Relaxed structures: P-31m SrSb2O6(11-20) on P63/mmc MoS2(0001)

1 cell of SrSb2O6(11-20) on 6 of MoS2(0001), with [0001] along [1-100]; the film is strained by +4.0% and +2.8% in the plane and −2.5% along its normal. The learned potential PET-MAD placed the film on the substrate, for up to three pairs of terminations. DFT then relaxed up to 6 Å on each side of the interface, with the rest of the substrate held and the rest of the film rigid, and the same atoms of each slab alone.

The interface (24 Mo, 42 O, 48 S, 14 Sb and 7 Sr atoms), relaxed in r2SCAN+rVV10:
135
Lattice="0 5.4989 0 -9.5243 0 0 0 0 56" pbc="T T F"
S -7.938 0.918 7.368
S -4.763 0.918 7.368
S -1.589 0.918 7.368
S -6.351 3.667 7.368
S -3.176 3.667 7.368
S -0.001 3.667 7.368
Mo -6.352 1.833 8.924
Mo -3.177 1.833 8.924
Mo -0.002 1.833 8.924
Mo -7.939 4.583 8.924
Mo -4.764 4.583 8.924
Mo -1.59 4.583 8.924
S -7.939 0.918 10.479
S -4.764 0.918 10.479
S -1.589 0.918 10.479
S -6.352 3.668 10.479
S -3.177 3.668 10.479
S -0.002 3.668 10.479
S -6.349 1.833 13.529
S -3.175 1.833 13.529
S 0 1.833 13.529
S -7.937 4.582 13.529
S -4.762 4.582 13.529
S -1.587 4.582 13.529
Mo -7.937 0.916 15.085
Mo -4.762 0.916 15.085
Mo -1.587 0.916 15.085
Mo -6.349 3.666 15.085
Mo -3.175 3.666 15.085
Mo 0 3.666 15.085
S -6.349 1.833 16.641
S -3.175 1.833 16.641
S 0 1.833 16.641
S -7.937 4.582 16.641
S -4.762 4.582 16.641
S -1.587 4.582 16.641
S -7.937 0.916 19.73
S -4.762 0.916 19.73
S -1.587 0.916 19.73
S -6.349 3.666 19.73
S -3.175 3.666 19.73
S 0 3.666 19.73
Mo -6.349 1.833 21.286
Mo -3.175 1.833 21.286
Mo 0 1.833 21.286
Mo -7.937 4.582 21.286
Mo -4.762 4.582 21.286
Mo -1.587 4.582 21.286
S -7.937 0.916 22.842
S -4.762 0.916 22.842
S -1.587 0.916 22.842
S -6.349 3.666 22.842
S -3.175 3.666 22.842
S 0 3.666 22.842
S -6.353 1.839 25.894
S -3.169 1.839 25.894
S 0.001 1.843 25.898
S -7.937 4.581 25.907
S -4.761 4.562 25.892
S -1.586 4.581 25.907
Mo -7.94 0.922 27.45
Mo -4.762 0.899 27.427
Mo -1.583 0.922 27.449
Mo -6.344 3.667 27.466
Mo -3.179 3.667 27.466
Mo 0.001 3.667 27.465
S -6.324 1.81 28.992
S -3.199 1.81 28.991
S 0.001 1.828 29.013
S -7.936 4.602 29.009
S -4.761 4.589 29.013
S -1.587 4.602 29.009
O -7.686 2.919 31.302
O -1.848 2.922 31.304
O -4.768 3.266 31.992
Sb -6.329 2.037 32.211
Sb -3.205 2.038 32.211
O -4.767 0.758 32.307
Sr -0.004 4.269 32.289
O -7.573 0.572 32.969
O -1.96 0.573 32.967
O -6.602 2.736 34.011
O -2.935 2.735 34.012
O -0.005 2.584 34.141
Sr -4.769 4.349 34.603
Sb -7.969 1.45 34.715
Sb -1.565 1.45 34.713
O -0.005 0.231 35.14
O -6.583 0.314 35.627
O -2.95 0.311 35.625
O -7.804 2.438 36.418
O -1.733 2.438 36.416
O -4.77 2.495 36.661
Sb -6.327 1.382 37.291
Sb -3.209 1.378 37.287
Sr -0.008 4.128 37.29
O -4.763 0.264 37.916
O -7.718 0.266 38.236
O -1.808 0.269 38.239
O -6.583 2.494 38.92
O -2.967 2.489 38.916
O -0.007 2.495 39.239
Sb -7.971 1.378 39.864
Sb -1.564 1.382 39.868
Sr -4.77 4.128 39.867
O -0.001 0.264 40.493
O -6.57 0.269 40.816
O -2.956 0.266 40.813
O -7.729 2.489 41.493
O -1.821 2.494 41.497
O -4.77 2.495 41.816
Sb -6.327 1.382 42.445
Sb -3.209 1.378 42.441
Sr -0.008 4.128 42.444
O -4.763 0.264 43.07
O -7.718 0.266 43.39
O -1.808 0.269 43.393
O -6.573 2.464 44.108
O -2.962 2.462 44.106
O -0.005 2.5 44.499
Sb -7.962 1.339 45.045
Sb -1.572 1.341 45.046
Sr -4.766 3.951 45.172
O -0.005 0.219 45.661
O -6.618 0.044 45.808
O -2.916 0.047 45.81
O -7.584 2.258 46.774
O -1.95 2.262 46.773
O -4.767 2.092 47.422
Sb -6.33 0.811 47.576
Sb -3.203 0.814 47.577
Sr -0.006 4.245 47.66
O -4.766 5.093 47.85
O -7.643 0.041 48.641
O -1.889 0.041 48.639

The strained slab of P-31m SrSb2O6(11-20) alone (42 O, 14 Sb and 7 Sr atoms), relaxed in r2SCAN+rVV10:
63
Lattice="0 5.4989 0 -9.5243 0 0 0 0 30.72" pbc="T T F"
O -7.624 2.842 6.626
O -1.915 2.843 6.626
O -4.769 3.287 7.519
Sr -0.007 4.129 7.623
O -4.769 0.769 7.741
Sb -6.329 2.047 7.679
Sb -3.209 2.048 7.679
O -7.57 0.573 8.435
O -1.968 0.573 8.433
O -6.644 2.763 9.465
O -2.896 2.762 9.466
O -0.007 2.569 9.575
Sr -4.771 4.341 10.068
Sb -7.975 1.443 10.178
Sb -1.564 1.443 10.176
O -0.007 0.241 10.639
O -6.575 0.322 11.088
O -2.962 0.319 11.086
O -7.808 2.439 11.88
O -1.735 2.438 11.878
O -4.772 2.499 12.126
Sb -6.33 1.386 12.756
Sb -3.212 1.382 12.752
Sr -0.011 4.132 12.755
O -4.766 0.267 13.381
O -7.721 0.27 13.701
O -1.81 0.273 13.704
O -6.586 2.498 14.385
O -2.97 2.493 14.381
O -0.01 2.499 14.703
Sb -7.974 1.382 15.329
Sb -1.567 1.386 15.333
Sr -4.773 4.132 15.332
O -0.004 0.267 15.958
O -6.572 0.273 16.28
O -2.959 0.27 16.278
O -7.732 2.493 16.958
O -1.824 2.498 16.962
O -4.772 2.499 17.28
Sb -6.33 1.386 17.91
Sb -3.212 1.382 17.906
Sr -0.011 4.132 17.909
O -4.766 0.267 18.535
O -7.721 0.27 18.855
O -1.81 0.273 18.858
O -6.576 2.468 19.573
O -2.965 2.466 19.57
O -0.007 2.504 19.964
Sb -7.965 1.342 20.51
Sb -1.575 1.345 20.511
Sr -4.769 3.954 20.637
O -0.008 0.222 21.126
O -6.621 0.048 21.273
O -2.918 0.051 21.275
O -7.587 2.261 22.239
O -1.953 2.266 22.238
O -4.769 2.096 22.887
Sb -6.333 0.814 23.041
Sb -3.206 0.818 23.042
Sr -0.009 4.248 23.125
O -4.769 5.097 23.315
O -7.646 0.045 24.106
O -1.892 0.045 24.104
